Relaxed point defects in Ti2N (P42/mnm)

Each is one defect in a periodic cell, named by the atoms that it adds and removes. Nearby atoms may have rearranged, and its site needn't be the most stable one. Unless it was free, the lattice is the bulk crystal's, which may come from another functional.

One N vacancy (N23Ti48), relaxed in r2SCAN:
71
Lattice="-9.8712 0 0 4.9356 4.9356 9.0651 0 19.7424 18.1302" pbc="T T T"
N -4.936 0 0
Ti -5.929 1.012 1.51
Ti -1.02 1.02 1.574
N -2.468 2.468 4.533
N 2.468 2.468 4.533
Ti -3.931 3.931 4.531
Ti 1.005 3.931 4.533
Ti -1.473 3.475 6.043
N -4.936 4.936 6.01
N 0 4.936 6.043
Ti -8.398 6.396 6.043
Ti -6.392 3.48 6.061
Ti -3.48 6.392 6.061
Ti -5.955 5.955 7.491
Ti -0.994 5.947 7.555
N -7.41 7.41 7.555
N -2.478 7.393 7.563
Ti -3.501 6.37 9.065
Ti 1.487 6.39 9.065
Ti -6.39 8.385 9.065
Ti -1.468 8.403 9.065
N -4.936 9.871 9.065
N 0 9.871 9.065
N -2.478 7.393 10.567
N 2.461 7.41 10.575
Ti -3.924 8.878 10.575
Ti 1.003 8.869 10.571
Ti -5.947 10.865 10.575
Ti -1.003 10.874 10.571
Ti -1.469 8.403 12.088
Ti 3.475 8.398 12.087
N -4.936 9.871 12.087
N 0 9.871 12.08
Ti -3.475 11.344 12.087
Ti 1.469 11.34 12.088
Ti -1.005 10.876 13.596
Ti 3.931 10.876 13.598
N -2.468 12.339 13.598
N 2.468 12.339 13.598
Ti -3.931 13.802 13.6
Ti 1.005 13.802 13.598
Ti -6.404 13.338 15.108
Ti -1.46 13.334 15.108
N -4.936 14.807 15.116
N 0 14.807 15.108
Ti -8.411 16.28 15.108
Ti -3.467 16.275 15.108
Ti -3.933 13.804 16.624
Ti 1.012 13.813 16.62
Ti -5.938 15.809 16.624
Ti -1.012 15.8 16.62
N -7.397 17.268 16.62
N -2.458 17.285 16.628
Ti -3.467 16.275 18.13
Ti 1.454 16.293 18.13
Ti -6.422 18.289 18.13
Ti -1.435 18.308 18.13
N -2.458 17.285 19.633
N 2.475 17.268 19.641
Ti -3.942 18.731 19.64
Ti 1.02 18.723 19.704
Ti -1.456 18.286 21.135
Ti 1.456 21.198 21.135
Ti 3.463 18.282 21.152
N -4.936 19.742 21.152
N 0 19.742 21.185
Ti -3.463 21.203 21.152
Ti -1.005 20.747 22.665
Ti 3.931 20.747 22.663
Ti -3.916 23.658 25.622
Ti 0.994 23.667 25.686
